Relaxed surfaces of Ta3Zn2N (P4132)

Miller indices refer to the conventional cell with roughly a = 7.0 Å. A slab's termination, or an adsorbate's site, needn't be the most stable one. Unless it was free, the lattice is the bulk crystal's, which may come from another functional.

A (110) slab (8 N, 24 Ta and 16 Zn atoms), relaxed in r2SCAN:
48
Lattice="6.9492 0 0 0 9.8276 0 0 0 23.9233" pbc="T T F"
Zn 4.702 0.104 7.64
Ta 5.415 2.779 7.626
Ta 3.272 4.591 7.626
Zn 3.985 7.267 7.64
Zn 2.865 1.836 8.216
Zn 5.822 5.535 8.216
N 0.869 8.599 8.517
Ta 0.282 0.816 8.715
Ta 1.455 6.554 8.715
Ta 0.869 3.685 9.058
Ta 5.995 8.152 9.362
Ta 2.692 9.046 9.362
N 6.073 2.464 9.551
N 2.614 4.907 9.551
Ta 4.343 3.685 9.999
Ta 4.937 0.805 10.361
Ta 3.75 6.566 10.361
Zn 2.239 1.731 10.724
Zn 6.448 5.64 10.724
N 4.343 8.599 10.717
Zn 1.258 7.376 11.424
Zn 0.48 9.822 11.424
Ta 6.658 2.85 11.574
Ta 2.029 4.521 11.574
Ta 5.503 7.764 12.349
Ta 3.183 9.434 12.349
Zn 3.954 2.463 12.5
Zn 4.732 4.908 12.5
Zn 5.713 0.726 13.2
N 0.869 3.685 13.206
Zn 2.973 6.644 13.2
Ta 1.462 1.652 13.563
Ta 0.275 5.718 13.563
Ta 0.869 8.599 13.924
N 6.088 7.377 14.372
N 2.598 9.821 14.372
Ta 6.167 3.238 14.562
Ta 2.52 4.132 14.562
Ta 4.343 8.599 14.865
Ta 3.757 1.641 15.208
Ta 4.93 5.73 15.208
N 4.343 3.685 15.406
Zn 6.34 0.621 15.707
Zn 2.347 6.749 15.707
Zn 1.227 2.353 16.283
Zn 0.51 5.018 16.283
Ta 6.746 7.693 16.297
Ta 1.94 9.505 16.297

A (110) slab with H added as an adsorbate (1 H, 8 N, 24 Ta and 16 Zn atoms), relaxed in r2SCAN with the first 24 atoms held:
49
Lattice="6.9492 0 0 0 9.8276 0 0 0 23.9233" pbc="T T F"
Zn 4.702 0.104 6.39
Ta 5.415 2.779 6.376
Ta 3.272 4.591 6.376
Zn 3.985 7.267 6.39
Zn 2.865 1.836 6.966
Zn 5.822 5.535 6.966
N 0.869 8.599 7.267
Ta 0.282 0.816 7.465
Ta 1.455 6.554 7.465
Ta 0.869 3.685 7.808
Ta 5.995 8.152 8.112
Ta 2.692 9.046 8.112
N 6.073 2.464 8.301
N 2.614 4.907 8.301
Ta 4.343 3.685 8.749
Ta 4.937 0.805 9.111
Ta 3.75 6.566 9.111
Zn 2.239 1.731 9.474
Zn 6.448 5.64 9.474
N 4.343 8.599 9.467
Zn 1.258 7.376 10.174
Zn 0.48 9.822 10.174
Ta 6.658 2.85 10.324
Ta 2.029 4.521 10.324
Ta 5.504 7.766 11.1
Ta 3.183 9.433 11.1
Zn 3.952 2.462 11.249
Zn 4.734 4.909 11.249
Zn 5.709 0.724 11.938
Zn 2.978 6.647 11.938
N 0.869 3.685 11.954
Ta 1.458 1.642 12.32
Ta 0.279 5.729 12.319
Ta 0.869 8.599 12.68
N 6.077 7.373 13.128
N 2.609 9.825 13.128
Ta 6.167 3.245 13.31
Ta 2.52 4.125 13.31
Ta 4.343 8.599 13.617
Ta 3.762 1.63 13.951
Ta 4.925 5.74 13.951
N 4.343 3.685 14.146
Zn 6.334 0.635 14.426
Zn 2.353 6.736 14.426
Zn 1.224 2.34 15.018
Zn 0.513 5.031 15.018
Ta 6.771 7.74 15.081
Ta 1.916 9.459 15.081
H 0.867 8.601 16.491

A (110) slab with H added as an adsorbate (1 H, 8 N, 24 Ta and 16 Zn atoms), relaxed in r2SCAN with the first 24 atoms held:
49
Lattice="6.9492 0 0 0 9.8276 0 0 0 23.9233" pbc="T T F"
Zn 4.702 0.104 6.39
Ta 5.415 2.779 6.376
Ta 3.272 4.591 6.376
Zn 3.985 7.267 6.39
Zn 2.865 1.836 6.966
Zn 5.822 5.535 6.966
N 0.869 8.599 7.267
Ta 0.282 0.816 7.465
Ta 1.455 6.554 7.465
Ta 0.869 3.685 7.808
Ta 5.995 8.152 8.112
Ta 2.692 9.046 8.112
N 6.073 2.464 8.301
N 2.614 4.907 8.301
Ta 4.343 3.685 8.749
Ta 4.937 0.805 9.111
Ta 3.75 6.566 9.111
Zn 2.239 1.731 9.474
Zn 6.448 5.64 9.474
N 4.343 8.599 9.467
Zn 1.258 7.376 10.174
Zn 0.48 9.822 10.174
Ta 6.658 2.85 10.324
Ta 2.029 4.521 10.324
Ta 5.506 7.774 11.101
Ta 3.18 9.433 11.091
Zn 3.956 2.46 11.248
Zn 4.728 4.911 11.252
Zn 5.715 0.722 11.952
N 0.874 3.677 11.952
Zn 2.974 6.649 11.954
Ta 1.469 1.642 12.313
Ta 0.265 5.709 12.309
Ta 0.886 8.596 12.672
N 6.09 7.38 13.114
N 2.628 9.814 13.118
Ta 6.178 3.235 13.308
Ta 2.525 4.126 13.302
Ta 4.348 8.6 13.65
Ta 3.767 1.646 13.958
Ta 4.919 5.732 13.973
N 4.357 3.694 14.147
Zn 2.299 6.731 14.439
Zn 6.362 0.619 14.456
Zn 1.244 2.359 15.032
Zn 0.526 5 15.035
Ta 6.791 7.685 15.024
Ta 1.967 9.524 15.053
H 4.826 7.36 15.217

A (110) slab with OH added as an adsorbate (1 H, 8 N, 1 O, 24 Ta and 16 Zn atoms), relaxed in r2SCAN with the first 24 atoms held:
50
Lattice="6.9492 0 0 0 9.8276 0 0 0 23.9233" pbc="T T F"
Zn 4.702 0.104 6.39
Ta 5.415 2.779 6.376
Ta 3.272 4.591 6.376
Zn 3.985 7.267 6.39
Zn 2.865 1.836 6.966
Zn 5.822 5.535 6.966
N 0.869 8.599 7.267
Ta 0.282 0.816 7.465
Ta 1.455 6.554 7.465
Ta 0.869 3.685 7.808
Ta 5.995 8.152 8.112
Ta 2.692 9.046 8.112
N 6.073 2.464 8.301
N 2.614 4.907 8.301
Ta 4.343 3.685 8.749
Ta 4.937 0.805 9.111
Ta 3.75 6.566 9.111
Zn 2.239 1.731 9.474
Zn 6.448 5.64 9.474
N 4.343 8.599 9.467
Zn 1.258 7.376 10.174
Zn 0.48 9.822 10.174
Ta 6.658 2.85 10.324
Ta 2.029 4.521 10.324
Ta 5.501 7.765 11.108
Ta 3.185 9.433 11.106
Zn 3.954 2.466 11.249
Zn 4.731 4.913 11.247
Zn 5.707 0.718 11.922
N 0.866 3.688 11.949
Zn 2.975 6.652 11.929
Ta 1.463 1.65 12.307
Ta 0.274 5.73 12.314
Ta 0.868 8.601 12.703
N 2.612 0.001 13.128
N 6.079 7.372 13.14
Ta 6.159 3.245 13.298
Ta 2.512 4.127 13.307
Ta 4.349 8.605 13.647
Ta 4.911 5.739 13.949
Ta 3.761 1.633 13.953
N 4.344 3.696 14.155
Zn 6.347 0.668 14.361
Zn 2.345 6.724 14.384
Zn 1.225 2.356 15.024
Zn 0.508 5.015 15.008
Ta 6.769 7.7 15.1
Ta 1.95 9.509 15.08
O 0.777 8.684 16.695
H 0.347 9.245 17.348
